Relaxed structures from a DFT study of these cases:
- tetrakis(dimethylamido)hafnium adsorbed on a full inhibitor layer of acetic acid (bound by AcOH + OH* → C2H3O2* + H2O; 3.4 per nm²) on amorphous WO3 with 4.1 OH per nm² (a model of tungsten's native oxide)
- the reaction O-H* + Hf(NMe2)4 → O-Hf(NMe2)3* + HNMe2 (Hf(NMe2)4 = tetrakis(dimethylamido)hafnium) at a full inhibitor layer of acetic acid (bound by AcOH + OH* → C2H3O2* + H2O; 3.4 per nm²) on amorphous WO3 with 4.1 OH per nm² (a model of tungsten's native oxide)
- the reaction [C2H3O2]* + Hf(NMe2)4 → NMe2* + [C2H3O2]Hf(NMe2)3 (Hf(NMe2)4 = tetrakis(dimethylamido)hafnium) at a full inhibitor layer of acetic acid (bound by AcOH + OH* → C2H3O2* + H2O; 3.4 per nm²) on amorphous WO3 with 4.1 OH per nm² (a model of tungsten's native oxide)
- tetrakis(dimethylamido)hafnium adsorbed on a full inhibitor layer of acetic acid (bound by AcOH + OH* → C2H3O2* + H2O; 3.4 per nm²), less one molecule per cell, on amorphous WO3 with 4.1 OH per nm² (a model of tungsten's native oxide)
- the reaction O-H* + Hf(NMe2)4 → O-Hf(NMe2)3* + HNMe2 (Hf(NMe2)4 = tetrakis(dimethylamido)hafnium) at a full inhibitor layer of acetic acid (bound by AcOH + OH* → C2H3O2* + H2O; 3.4 per nm²), less one molecule per cell, on amorphous WO3 with 4.1 OH per nm² (a model of tungsten's native oxide)
- the reaction Hf(NMe2)4 → HfC8H24N4(H2)* (in which the surface's O-H bond parts, with what it took from the surface in brackets; Hf(NMe2)4 = tetrakis(dimethylamido)hafnium) at a full inhibitor layer of acetic acid (bound by AcOH + OH* → C2H3O2* + H2O; 3.4 per nm²), less one molecule per cell, on amorphous WO3 with 4.1 OH per nm² (a model of tungsten's native oxide)
- the reaction [C2H3O2]* + Hf(NMe2)4 → NMe2* + [C2H3O2]Hf(NMe2)3 (Hf(NMe2)4 = tetrakis(dimethylamido)hafnium) at a full inhibitor layer of acetic acid (bound by AcOH + OH* → C2H3O2* + H2O; 3.4 per nm²), less one molecule per cell, on amorphous WO3 with 4.1 OH per nm² (a model of tungsten's native oxide)

They can include metastable forms and reference structures, such as a clean host or a free molecule. Learned potentials proposed many of the starting structures, and made any amorphous part.

A slab (C18H40HfN4O80W24), relaxed in r2SCAN+rVV10 with the first 41 atoms held:
167
Lattice="13 0 0 -6.5 11.2583 0 0 0 32.5" pbc="T T F"
O 9.265 6.312 6
O 4.03 7.802 6.834
O 5.083 1.396 6.901
O 6.802 7.093 6.996
W 8.525 6.497 7.505
O 9.619 2.319 7.848
W 5.19 7.299 7.954
O -4.59 11.031 8.09
O 8.461 4.839 8.161
O -3.351 7.589 8.39
W 5.209 1.922 8.495
O -0.436 8.037 8.541
O 4.078 3.421 8.591
O 6.772 2.964 8.651
O 0 2.267 8.779
O 4.562 5.848 8.786
O 1.914 5.646 9.039
W 8.707 3.062 9.056
O 5.324 8.605 9.173
O 6.236 0.538 9.312
O -2.498 9.727 9.434
O 3.776 1.086 9.534
O 7.17 6.813 9.628
W -1.751 8.041 9.59
W 3.143 4.679 9.686
W -3.952 10.958 9.659
O -5.116 9.355 10.006
O -2.032 6.262 10.066
O 8.383 1.628 10.191
O 9.856 3.882 10.182
O 2.038 3.284 10.321
W 0.402 2.379 10.408
O 1.269 0.734 10.642
W 6.707 8.163 10.662
O -0.513 4.042 10.75
W 7.045 0.512 11.014
O 11.819 1.503 11.228
O 2.555 7.682 11.188
O 1.342 10.29 11.179
O 3.686 5.254 11.291
O -0.996 8.367 11.286
O 5.717 9.822 11.304
W -1.927 4.944 11.425
O 5.271 7.309 11.65
O 5.391 0.157 11.764
O -3.481 10.365 11.788
O 9.267 5.734 12.029
O 7.77 7.886 12.21
W 5.123 11.224 12.193
O -1 6.098 12.444
W 3.575 7.022 12.368
O 3.226 1.666 12.547
O 7.182 1.775 12.473
O 3.471 10.942 12.642
O 0.58 2.707 12.848
O 10.608 3.734 12.801
W 3.877 0.153 12.942
W -0.733 8.134 13.15
O 1.003 8.635 13.252
W 8.758 6.797 13.368
O 2.263 6.014 13.479
O -2.677 7.674 13.455
O 3.561 8.391 13.606
O -1.335 9.679 13.671
O 6.062 11.221 13.681
O 4.567 5.721 13.949
O 7.281 5.867 14.021
O 5.282 0.999 14.205
O 1.387 11.236 14.178
W 6.824 1.888 14.323
O 8.672 2.84 14.431
O 2.631 3.422 14.447
W 2.291 9.728 14.372
W 0.732 3.104 14.539
O -3.73 10.931 14.515
O 6.186 3.498 14.586
O 9.697 5.43 14.632
W 10.208 3.696 14.654
O 10.929 1.783 14.814
O -0.844 4.016 14.788
O -0.422 7.147 14.826
O -4.701 8.175 14.92
W 2.981 5.186 15
O 3.856 10.433 15.31
W 5.979 5.618 15.37
O 0.459 1.639 15.506
W -4.699 9.828 15.599
W 11.688 0.386 15.677
O 1.248 4.649 15.805
O 1.586 9.11 15.789
O 5.839 7.239 15.861
O 6.603 10.322 16.023
O 4.376 4.708 16.106
O 2.732 6.7 16.146
C -0.739 7.127 16.094
H -1.581 9.089 16.137
O 7.187 1.423 16.154
H 0.574 5.353 16.23
H -2.702 7.726 16.33
O 10.155 3.678 16.631
C -1.716 8.112 16.595
O -0.261 6.269 16.84
O -0.752 11.127 16.889
C 6.804 0.429 17.002
N 6.919 5.024 16.953
H 8.007 6.83 17.11
O -3.924 9.749 17.107
H 5.935 3.19 17.208
H -0.355 3.333 17.158
O 11.369 0.781 17.306
H 4.27 8.362 17.365
C 2.851 6.775 17.51
H 8.814 0.118 17.654
C 6.615 3.845 17.741
C 7.729 5.972 17.716
H -1.658 8.202 17.675
C 10.622 3.537 17.839
H 2.645 8.857 17.81
H 7.535 3.315 17.994
C 3.402 8.088 17.965
C 7.812 0.202 18.079
C -0.911 3.499 18.069
H 8.632 5.46 18.054
O 2.54 5.859 18.22
H -0.604 4.451 18.507
H 7.179 6.311 18.603
H 1.052 10.571 18.648
H 6.133 4.175 18.668
H 7.827 1.064 18.752
H -0.705 2.708 18.787
O 9.819 3.477 18.781
H 3.657 8.022 19.02
H -1.262 6.397 19.445
H 4.459 11.029 19.622
H -2.984 6.031 19.691
H 0.076 0.909 20.103
C -2.025 6.143 20.198
H 9.495 0.279 20.486
C 10.58 0.203 20.559
H 5.561 2.622 20.586
N 11.172 1.501 20.812
O 8.136 2.256 20.823
N -1.684 4.943 20.928
H -2.108 7.009 20.873
C -0.393 1.387 20.977
Hf 10.137 3.254 21.036
C 7.522 3.356 21.01
H 0.408 5.265 21.001
H 0.072 2.367 21.108
H 5.623 4.347 21.079
O 8.195 4.428 21.058
C 6.044 3.356 21.23
H 4.318 10.754 21.368
C -0.453 5.112 21.669
H -0.137 0.774 21.855
H 5.862 3.053 22.264
H -0.253 4.24 22.296
H -0.508 5.988 22.333
N 10.142 3.224 23.117
H 9.77 5.283 23.244
H 10.473 1.174 23.364
C 9.905 4.419 23.895
C 10.298 2.067 23.964
H 9.007 4.317 24.523
H 9.404 1.9 24.585
H -2.254 4.627 24.575
H 11.143 2.189 24.659

A slab (C10H19NO78W24), relaxed in r2SCAN+rVV10 with the first 41 atoms held:
132
Lattice="13 0 0 -6.5 11.2583 0 0 0 32.5" pbc="T T F"
O 9.265 6.312 6
O 4.03 7.802 6.834
O 5.083 1.396 6.901
O 6.802 7.093 6.996
W 8.525 6.497 7.505
O 9.619 2.319 7.848
W 5.19 7.299 7.954
O -4.59 11.031 8.09
O 8.461 4.839 8.161
O -3.351 7.589 8.39
W 5.209 1.922 8.495
O -0.436 8.037 8.541
O 4.078 3.421 8.591
O 6.772 2.964 8.651
O 0 2.267 8.779
O 4.562 5.848 8.786
O 1.914 5.646 9.039
W 8.707 3.062 9.056
O 5.324 8.605 9.173
O 6.236 0.538 9.312
O -2.498 9.727 9.434
O 3.776 1.086 9.534
O 7.17 6.813 9.628
W -1.751 8.041 9.59
W 3.143 4.679 9.686
W -3.952 10.958 9.659
O -5.116 9.355 10.006
O -2.032 6.262 10.066
O 8.383 1.628 10.191
O 9.856 3.882 10.182
O 2.038 3.284 10.321
W 0.402 2.379 10.408
O 1.269 0.734 10.642
W 6.707 8.163 10.662
O -0.513 4.042 10.75
W 7.045 0.512 11.014
O 11.819 1.503 11.228
O 2.555 7.682 11.188
O 1.342 10.29 11.179
O 3.686 5.254 11.291
O -0.996 8.367 11.286
O 5.712 9.826 11.29
W -1.935 4.934 11.445
O 5.268 7.311 11.643
O 5.394 0.15 11.759
O -3.48 10.379 11.781
O 9.256 5.744 12.02
O 7.76 7.889 12.206
W 5.128 11.222 12.194
O -1.007 6.104 12.444
W 3.573 7.032 12.376
O 3.245 1.68 12.531
O 7.183 1.771 12.466
O 3.477 10.939 12.644
O 0.586 2.688 12.827
O 10.613 3.745 12.79
W 3.879 0.163 12.941
W -0.731 8.139 13.153
O 1.003 8.646 13.25
W 8.758 6.799 13.368
O -2.682 7.679 13.448
O 2.258 6.019 13.464
O 3.563 8.401 13.605
O -1.34 9.681 13.671
O 6.081 11.192 13.673
O 4.563 5.738 13.95
O 7.285 5.875 14.041
O 5.287 1 14.199
O 1.39 11.248 14.188
W 6.826 1.902 14.32
O 8.67 2.855 14.415
O 2.619 3.427 14.419
W 2.29 9.738 14.378
W 0.721 3.106 14.52
O -3.741 10.951 14.502
O 6.175 3.508 14.555
O 9.699 5.437 14.613
O 10.942 1.777 14.742
W 10.202 3.701 14.702
O -0.839 4.033 14.748
O -0.425 7.155 14.823
O -4.712 8.195 14.905
W 2.973 5.185 14.99
O 3.852 10.441 15.312
W 5.971 5.618 15.375
O 0.453 1.647 15.497
W -4.711 9.846 15.588
W 11.686 0.405 15.661
O 1.246 4.632 15.807
O 1.582 9.111 15.788
O 5.832 7.236 15.881
O 6.595 10.341 16.035
O 4.362 4.695 16.087
O 2.718 6.694 16.134
C -0.723 7.143 16.099
O 7.187 1.466 16.151
H 0.584 5.34 16.229
H -1.522 9.121 16.176
H -2.678 7.782 16.294
O 10.214 3.664 16.589
C -1.691 8.135 16.601
O -0.235 6.289 16.84
O -0.708 11.152 16.927
C 6.839 0.473 17.018
N 6.871 4.994 16.971
H 8.109 6.708 17.064
O -3.919 9.759 17.084
O 11.352 0.838 17.273
H 5.819 3.201 17.259
H 4.108 8.479 17.307
H -0.399 3.215 17.476
C 2.856 6.757 17.502
H 2.321 11.229 17.581
C 7.697 5.943 17.718
H -1.662 8.192 17.685
C 6.507 3.85 17.789
C 10.509 3.435 17.903
H 2.495 8.786 17.938
C 3.335 8.092 17.969
C 7.884 0.26 18.062
H 7.407 3.306 18.076
H 8.517 5.396 18.19
O 2.609 5.814 18.198
C -1.054 3.581 18.262
H -0.84 4.643 18.403
H 7.101 6.424 18.502
H 8.092 1.196 18.584
O 9.616 3.21 18.673
H 6.015 4.218 18.698
H 1.063 10.751 18.761
H 3.696 8.001 18.99
H -0.867 3.047 19.189

A slab (C16H38HfN4O79W24), relaxed in r2SCAN+rVV10 with the first 41 atoms held:
162
Lattice="13 0 0 -6.5 11.2583 0 0 0 30" pbc="T T F"
O 9.265 6.312 6
O 4.03 7.802 6.834
O 5.083 1.396 6.901
O 6.802 7.093 6.995
W 8.525 6.497 7.505
O 9.619 2.319 7.848
W 5.19 7.299 7.954
O -4.59 11.031 8.09
O 8.461 4.839 8.161
O -3.351 7.589 8.39
W 5.209 1.922 8.495
O -0.436 8.037 8.541
O 4.078 3.421 8.591
O 6.772 2.964 8.651
O 0 2.267 8.779
O 4.562 5.848 8.786
O 1.914 5.646 9.039
W 8.707 3.062 9.056
O 5.324 8.605 9.173
O 6.236 0.538 9.312
O -2.498 9.727 9.434
O 3.776 1.086 9.534
O 7.17 6.813 9.628
W -1.751 8.041 9.59
W 3.143 4.679 9.686
W -3.952 10.958 9.659
O -5.116 9.355 10.006
O -2.032 6.262 10.066
O 8.383 1.628 10.191
O 9.856 3.882 10.182
O 2.038 3.284 10.321
W 0.402 2.379 10.408
O 1.269 0.734 10.642
W 6.707 8.163 10.662
O -0.513 4.042 10.75
W 7.045 0.512 11.014
O 11.819 1.503 11.228
O 2.555 7.682 11.188
O 1.342 10.29 11.179
O 3.686 5.254 11.291
O -0.996 8.367 11.286
O 5.692 9.823 11.314
W -1.922 4.95 11.42
O 5.272 7.305 11.646
O 5.372 0.174 11.754
O -3.493 10.351 11.799
O 9.258 5.729 12.015
O 7.775 7.9 12.207
W 5.105 11.229 12.202
O -0.997 6.104 12.448
W 3.578 7.024 12.368
O 7.231 1.67 12.523
O 3.208 1.643 12.6
O 3.451 10.974 12.682
O 10.608 3.735 12.79
W 3.885 0.127 12.944
O 0.59 2.768 12.86
W -0.715 8.137 13.144
O 1.001 8.679 13.264
W 8.756 6.788 13.357
O 2.306 6.008 13.503
O -2.692 7.672 13.453
O 3.574 8.418 13.586
O -1.349 9.671 13.661
O 6.064 11.23 13.678
O 4.617 5.789 14.002
O 7.204 5.936 13.978
O 5.282 0.935 14.247
W 6.812 1.855 14.352
O 8.673 2.804 14.426
O 6.154 3.472 14.371
W 2.344 9.73 14.424
O 1.409 11.247 14.395
O 2.661 3.421 14.473
W 0.738 3.148 14.552
W 10.192 3.68 14.635
O 9.646 5.41 14.604
O -3.709 10.864 14.556
O 10.927 1.773 14.81
O -0.856 4.019 14.811
O -0.444 7.161 14.824
W 3.079 5.168 15.003
O -4.7 8.147 14.966
W 6.082 5.469 15.421
O 3.906 10.429 15.362
O 0.471 1.656 15.482
W -4.659 9.779 15.649
W 11.734 0.417 15.679
O 1.273 4.71 15.767
O 1.689 8.958 15.781
H -1.529 9.193 15.943
O 6.661 10.316 16.004
O 4.49 4.576 16.083
C -0.61 7.26 16.117
O 7.074 1.71 16.248
H 0.615 5.409 16.192
O 2.889 6.63 16.215
O 5.904 6.982 16.177
H 3.359 1.806 16.5
O 7.344 4.701 16.484
O 10.187 3.667 16.597
C -1.361 8.405 16.67
O -0.176 6.375 16.86
H -2.309 8.018 17.045
H 8.125 4.991 17.077
O -3.895 9.707 17.206
H 4.407 0.662 17.344
C 7.259 0.837 17.254
O 11.475 0.834 17.313
O 0.232 11.013 17.269
C 3.729 1.509 17.494
H 3.867 8.59 17.47
H -0.822 8.824 17.516
C 2.929 6.669 17.581
H 1.17 2.491 17.678
C 10.229 4.403 17.684
H 9.181 1.407 17.935
H 4.319 2.358 17.873
O 9.355 5.234 17.926
H -0.698 4.284 18.092
C 3.177 8.044 18.111
H 2.231 8.59 18.114
O 2.774 5.678 18.242
C 8.157 1.382 18.32
H 6.237 8.304 18.259
N 2.648 1.157 18.391
C 1.721 2.249 18.597
H 7.871 2.407 18.559
C -1.642 4.102 18.607
H 7.887 7.887 18.71
H -1.669 3.038 18.854
H 2.234 3.168 18.913
H 3.558 7.967 19.127
C 6.968 8.355 19.077
H 8.12 0.748 19.202
H 5.199 10.358 19.287
Hf -3.966 10.593 19.322
H 0.983 1.985 19.361
H -1.334 7.581 19.41
H -1.701 4.717 19.501
N 7.202 9.719 19.508
H -3.092 7.482 19.577
H -0.23 9.787 19.629
N -2.31 9.423 19.772
H 6.589 7.731 19.9
C -2.201 7.998 19.945
C 6.002 10.325 20.036
H -1.214 11.197 20.032
C -1.115 10.118 20.192
H 12.7 0.09 20.36
H 3.18 2.129 20.792
H 5.623 9.765 20.906
H -2.073 7.732 21.007
N 2.495 0.202 21.232
H -0.911 9.959 21.263
C 2.944 1.504 21.652
H -4.637 9.633 22.048
H 3.847 1.431 22.28
H 2.185 2.018 22.262
C -4.289 10.617 22.37
H -3.399 10.477 23.003
H -5.068 11.058 23.011

A slab (C16H38HfN4O79W24), relaxed in r2SCAN+rVV10 with the first 41 atoms held:
162
Lattice="13 0 0 -6.5 11.2583 0 0 0 30" pbc="T T F"
O 9.265 6.312 6
O 4.03 7.802 6.834
O 5.083 1.396 6.901
O 6.802 7.093 6.995
W 8.525 6.497 7.505
O 9.619 2.319 7.848
W 5.19 7.299 7.954
O -4.59 11.031 8.09
O 8.461 4.839 8.161
O -3.351 7.589 8.39
W 5.209 1.922 8.495
O -0.436 8.037 8.541
O 4.078 3.421 8.591
O 6.772 2.964 8.651
O 0 2.267 8.779
O 4.562 5.848 8.786
O 1.914 5.646 9.039
W 8.707 3.062 9.056
O 5.324 8.605 9.173
O 6.236 0.538 9.312
O -2.498 9.727 9.434
O 3.776 1.086 9.534
O 7.17 6.813 9.628
W -1.751 8.041 9.59
W 3.143 4.679 9.686
W -3.952 10.958 9.659
O -5.116 9.355 10.006
O -2.032 6.262 10.066
O 8.383 1.628 10.191
O 9.856 3.882 10.182
O 2.038 3.284 10.321
W 0.402 2.379 10.408
O 1.269 0.734 10.642
W 6.707 8.163 10.662
O -0.513 4.042 10.75
W 7.045 0.512 11.014
O 11.819 1.503 11.228
O 2.555 7.682 11.188
O 1.342 10.29 11.179
O 3.686 5.254 11.291
O -0.996 8.367 11.286
O 5.699 9.826 11.319
W -1.923 4.954 11.421
O 5.268 7.305 11.647
O 5.385 0.18 11.765
O -3.486 10.371 11.786
O 9.262 5.735 12.01
O 7.774 7.889 12.191
W 5.121 11.232 12.213
W 3.579 7.016 12.361
O 7.214 1.715 12.505
O -0.999 6.101 12.462
O 3.227 1.665 12.596
O 3.467 10.962 12.691
O 10.594 3.731 12.783
W 3.877 0.139 12.947
O 0.593 2.779 12.869
W -0.732 8.14 13.156
O 0.995 8.654 13.289
W 8.749 6.786 13.36
O 2.311 6 13.508
O -2.7 7.675 13.45
O 3.572 8.408 13.588
O -1.353 9.686 13.651
O 6.085 11.223 13.685
O 4.618 5.791 14.01
O 7.188 5.928 13.958
O 5.297 0.937 14.252
W 6.824 1.863 14.325
O 1.399 11.228 14.343
O 8.665 2.776 14.446
O 6.156 3.473 14.359
W 2.361 9.729 14.41
O 2.657 3.417 14.511
O -3.714 10.882 14.522
W 0.723 3.172 14.558
W 10.188 3.667 14.63
O 9.623 5.395 14.589
O 10.937 1.776 14.786
O -0.871 4.044 14.805
O -0.52 7.243 14.888
O 8.239 8.159 14.891
W 3.085 5.165 15.008
O 3.912 10.44 15.344
W 6.094 5.467 15.418
O 0.435 1.696 15.501
W -4.678 9.784 15.612
W 11.732 0.43 15.702
O 1.255 4.757 15.745
O 1.727 8.994 15.807
O 4.504 4.579 16.087
H -1.133 9.45 16.085
O 6.661 10.376 16.074
O 7.072 1.647 16.24
H 0.612 5.456 16.178
O 2.914 6.627 16.233
O 5.943 6.968 16.202
C -0.512 7.386 16.189
O 7.377 4.68 16.455
O 10.182 3.665 16.585
H 2.602 1.175 16.781
C -1.042 8.633 16.797
O -0.112 6.464 16.902
H 8.155 5.038 17.008
H 3.812 2.437 17.054
O -3.837 9.635 17.084
H -2.027 8.413 17.212
O 11.396 0.86 17.316
C 6.862 1.19 17.441
H 2.104 2.738 17.442
H 1.492 10.669 17.361
C 2.909 1.985 17.464
H 3.985 8.505 17.518
C 10.275 4.484 17.616
C 2.968 6.621 17.592
H -0.397 8.918 17.626
O 9.438 5.359 17.806
C 7.918 0.297 17.997
H 8.889 0.794 17.952
O 5.841 1.502 18.049
H -0.661 4.128 17.979
O 2.766 5.62 18.23
C 3.294 7.963 18.162
H 2.369 8.539 18.222
C -1.594 4.196 18.54
H 1.584 0.053 18.718
N 3.126 1.487 18.794
H 7.834 3.414 18.781
H 6.04 5.201 18.831
H 7.673 0.011 19.018
H -1.767 3.211 18.983
H 3.702 7.835 19.162
C 1.922 0.897 19.336
H -1.52 4.958 19.309
H 1.093 1.622 19.374
C 7.537 3.257 19.833
C 5.742 4.836 19.826
H -2.204 10.157 19.842
H 4.661 4.959 19.913
Hf 4.766 1.877 19.993
N 6.126 3.459 20.032
H 7.835 2.244 20.116
H 2.388 3.788 20.122
H -0.602 9.518 20.246
H 2.089 0.53 20.352
H 8.133 3.959 20.436
H 6.222 5.498 20.564
C -1.429 10.145 20.614
N 5.517 0.232 20.911
C 2.497 3.633 21.197
N 3.557 2.7 21.487
H -1.841 9.645 21.503
H 1.531 3.275 21.59
H 0.955 10.95 21.582
H 2.683 4.614 21.664
C 6.567 0.259 21.904
H 6.883 1.287 22.107
C 3.749 2.534 22.904
H -0.263 11.08 22.859
H 4.545 1.817 23.109
H 2.832 2.171 23.395
H 4.011 3.487 23.391

A slab (C16H38HfN4O79W24), relaxed in r2SCAN+rVV10 with the first 41 atoms held:
162
Lattice="13 0 0 -6.5 11.2583 0 0 0 30" pbc="T T F"
O 9.265 6.312 6
O 4.03 7.802 6.834
O 5.083 1.396 6.901
O 6.802 7.093 6.995
W 8.525 6.497 7.505
O 9.619 2.319 7.848
W 5.19 7.299 7.954
O -4.59 11.031 8.09
O 8.461 4.839 8.161
O -3.351 7.589 8.39
W 5.209 1.922 8.495
O -0.436 8.037 8.541
O 4.078 3.421 8.591
O 6.772 2.964 8.651
O 0 2.267 8.779
O 4.562 5.848 8.786
O 1.914 5.646 9.039
W 8.707 3.062 9.056
O 5.324 8.605 9.173
O 6.236 0.538 9.312
O -2.498 9.727 9.434
O 3.776 1.086 9.534
O 7.17 6.813 9.628
W -1.751 8.041 9.59
W 3.143 4.679 9.686
W -3.952 10.958 9.659
O -5.116 9.355 10.006
O -2.032 6.262 10.066
O 8.383 1.628 10.191
O 9.856 3.882 10.182
O 2.038 3.284 10.321
W 0.402 2.379 10.408
O 1.269 0.734 10.642
W 6.707 8.163 10.662
O -0.513 4.042 10.75
W 7.045 0.512 11.014
O 11.819 1.503 11.228
O 2.555 7.682 11.188
O 1.342 10.29 11.179
O 3.686 5.254 11.291
O -0.996 8.367 11.286
O 5.676 9.823 11.289
W -1.937 4.965 11.434
O 5.285 7.294 11.638
O 5.392 0.191 11.774
O -3.456 10.324 11.793
O 9.333 5.808 12.063
O 7.809 7.894 12.16
W 5.107 11.22 12.196
O -0.956 6.097 12.424
W 3.587 7.036 12.372
O 7.292 1.668 12.533
O 3.162 1.558 12.695
O 0.646 2.785 12.722
O 3.454 10.969 12.683
O 10.583 3.736 12.775
W 3.879 0.055 13.013
W -0.648 8.123 13.139
O 1.073 8.669 13.25
W 8.786 6.9 13.415
O 2.334 6.031 13.509
O -2.59 7.671 13.515
O 3.64 8.437 13.566
O -1.236 9.67 13.658
O 6.068 11.168 13.668
O 4.651 5.798 14
O 7.264 5.973 14.002
O 5.328 0.947 14.231
W 6.852 1.859 14.347
W 0.778 3.162 14.421
O 2.708 3.439 14.376
O 6.198 3.482 14.357
W 2.389 9.733 14.411
O 1.445 11.243 14.416
O 8.703 2.839 14.484
W 10.225 3.715 14.642
O 9.681 5.434 14.625
O -3.539 10.743 14.627
O -0.803 4.034 14.686
O -4.721 8.348 14.738
O 10.944 1.778 14.78
O -0.32 7.091 14.785
W 3.12 5.154 14.997
O 0.468 1.662 15.297
W 6.124 5.472 15.415
O 3.955 10.431 15.361
W 11.768 0.432 15.643
O 1.319 4.631 15.744
O 1.772 8.928 15.764
H -1.852 8.815 15.88
W -4.579 9.792 15.88
O 4.523 4.56 16.069
C -0.558 7.152 16.069
O 6.744 10.388 16.103
H 0.634 5.295 16.174
O 2.883 6.577 16.242
O 5.931 6.981 16.174
O 7.075 1.696 16.257
H 4.611 0.304 16.452
H 2.678 1.936 16.481
O 7.376 4.706 16.49
O 10.358 3.686 16.591
C -1.183 8.368 16.61
O -0.221 6.225 16.81
H -0.379 9.089 16.793
H 8.164 4.955 17.092
O -4.083 8.775 17.239
C 7.441 0.911 17.282
O 11.546 0.887 17.276
N -3.811 11.256 17.33
C 2.298 1.409 17.363
H 1.22 1.519 17.424
O 0.607 11.013 17.367
C -2.341 11.252 17.4
H -1.703 8.148 17.538
C 2.881 6.58 17.612
H 3.945 8.43 17.638
H -1.947 10.266 17.641
C 10.296 4.339 17.732
H 9.306 1.658 17.913
O 9.382 5.121 17.976
H 2.243 8.552 18.05
H 4.495 0.693 18.175
H 2.744 1.88 18.243
O 2.692 5.573 18.239
C 3.136 7.937 18.179
C 8.281 1.626 18.293
H -0.675 4.376 18.317
H 7.937 2.651 18.427
H 7.733 7.144 18.437
C -1.626 4.004 18.704
H 6.016 7.392 18.749
H -1.543 2.918 18.781
H 8.276 1.078 19.232
C 7.015 7.438 19.201
H 3.372 7.839 19.236
Hf -4.063 9.853 19.184
H 0.334 0.682 19.431
H -0.343 9.064 19.509
H -1.83 4.456 19.67
H -1.624 6.985 19.694
N 7.304 8.767 19.719
N -2.416 8.929 19.927
H -1.125 10.599 19.893
H 1.242 2.096 19.996
H 7.048 6.69 20.007
H -3.353 7.045 20.066
C -1.117 9.534 20.135
C 0.983 1.053 20.231
C -2.392 7.519 20.275
H 5.319 9.215 20.306
N 2.159 0.219 20.387
C 6.328 9.122 20.733
H 0.384 1.069 21.154
H -0.797 9.434 21.182
H 6.587 10.064 21.212
H 3.369 1.712 21.279
H -2.161 7.373 21.339
C 2.994 0.694 21.47
H 6.278 8.349 21.514
H 3.85 0.035 21.617
H 2.435 0.731 22.417

A slab (C8H14O79W24), relaxed in r2SCAN+rVV10 with the first 41 atoms held:
125
Lattice="13 0 0 -6.5 11.2583 0 0 0 27.5" pbc="T T F"
O 9.265 6.312 6
O 4.03 7.802 6.834
O 5.083 1.396 6.901
O 6.802 7.093 6.995
W 8.525 6.497 7.505
O 9.619 2.319 7.848
W 5.19 7.299 7.954
O -4.59 11.031 8.09
O 8.461 4.839 8.161
O -3.351 7.589 8.39
W 5.209 1.922 8.495
O -0.436 8.037 8.541
O 4.078 3.421 8.591
O 6.772 2.964 8.651
O 0 2.267 8.779
O 4.562 5.848 8.786
O 1.914 5.646 9.039
W 8.707 3.062 9.056
O 5.324 8.605 9.173
O 6.236 0.538 9.312
O -2.498 9.727 9.434
O 3.776 1.086 9.534
O 7.17 6.813 9.628
W -1.751 8.041 9.59
W 3.143 4.679 9.686
W -3.952 10.958 9.659
O -5.116 9.355 10.006
O -2.032 6.262 10.066
O 8.383 1.628 10.191
O 9.856 3.882 10.182
O 2.038 3.284 10.321
W 0.402 2.379 10.407
O 1.269 0.734 10.642
W 6.707 8.163 10.662
O -0.513 4.042 10.75
W 7.045 0.512 11.014
O 11.819 1.503 11.228
O 2.555 7.682 11.188
O 1.342 10.29 11.179
O 3.686 5.254 11.291
O -0.996 8.367 11.286
O 5.699 9.826 11.31
W -1.933 4.949 11.435
O 5.272 7.309 11.643
O 5.381 0.162 11.746
O -3.488 10.375 11.768
O 9.264 5.745 12.022
O 7.783 7.897 12.192
W 5.116 11.227 12.21
O -1.003 6.101 12.445
W 3.575 7.038 12.381
O 3.226 1.685 12.52
O 7.231 1.689 12.498
O 3.464 10.969 12.682
O 10.602 3.734 12.777
W 3.865 0.169 12.926
O 0.595 2.746 12.861
W -0.729 8.154 13.16
O 0.995 8.683 13.273
W 8.75 6.801 13.376
O 2.31 6.002 13.481
O -2.68 7.662 13.469
O 3.565 8.425 13.593
O -1.363 9.686 13.663
O 6.079 11.214 13.68
O 4.619 5.808 14.006
O 7.202 5.952 13.985
O 5.266 0.97 14.195
W 6.799 1.882 14.33
O 8.664 2.803 14.422
O 6.151 3.5 14.355
W 2.32 9.742 14.43
O 1.388 11.251 14.351
O 2.661 3.417 14.463
O -3.76 10.947 14.481
W 0.735 3.149 14.553
W 10.19 3.666 14.648
O 9.641 5.399 14.596
O 10.94 1.776 14.755
O -0.86 4.031 14.788
O -0.426 7.173 14.83
O -4.72 8.188 14.912
W 3.077 5.167 14.997
W 6.078 5.478 15.433
O 3.882 10.447 15.352
O 0.452 1.681 15.514
W -4.705 9.844 15.588
W 11.708 0.428 15.696
O 1.272 4.717 15.741
O 1.66 9.01 15.808
O 4.483 4.583 16.082
C -0.725 7.151 16.105
H -1.584 9.101 16.14
O 6.609 10.358 16.052
O 7.036 1.648 16.211
H 0.601 5.413 16.188
O 2.881 6.638 16.189
O 5.918 6.983 16.205
H -2.686 7.73 16.416
O 7.342 4.688 16.473
O 10.183 3.638 16.581
C -1.692 8.135 16.624
O -0.233 6.288 16.837
O -0.4 11.02 16.977
C 6.91 0.635 17.113
H 8.11 4.95 17.094
O -3.886 9.788 17.069
O 11.371 0.883 17.3
H 4.047 8.48 17.487
C 2.918 6.668 17.564
C 10.23 4.35 17.696
H -1.589 8.246 17.699
H 8.895 0.704 17.857
H -0.698 4.041 18.04
O 9.348 5.159 17.955
H 2.385 8.65 18.045
C 3.272 8.017 18.097
C 7.876 0.785 18.243
O 2.685 5.687 18.211
C -1.633 4.031 18.598
H 7.778 1.782 18.676
H 7.698 0.023 18.996
H 11.228 3.011 18.965
H 3.592 7.915 19.13
H -1.593 4.734 19.425
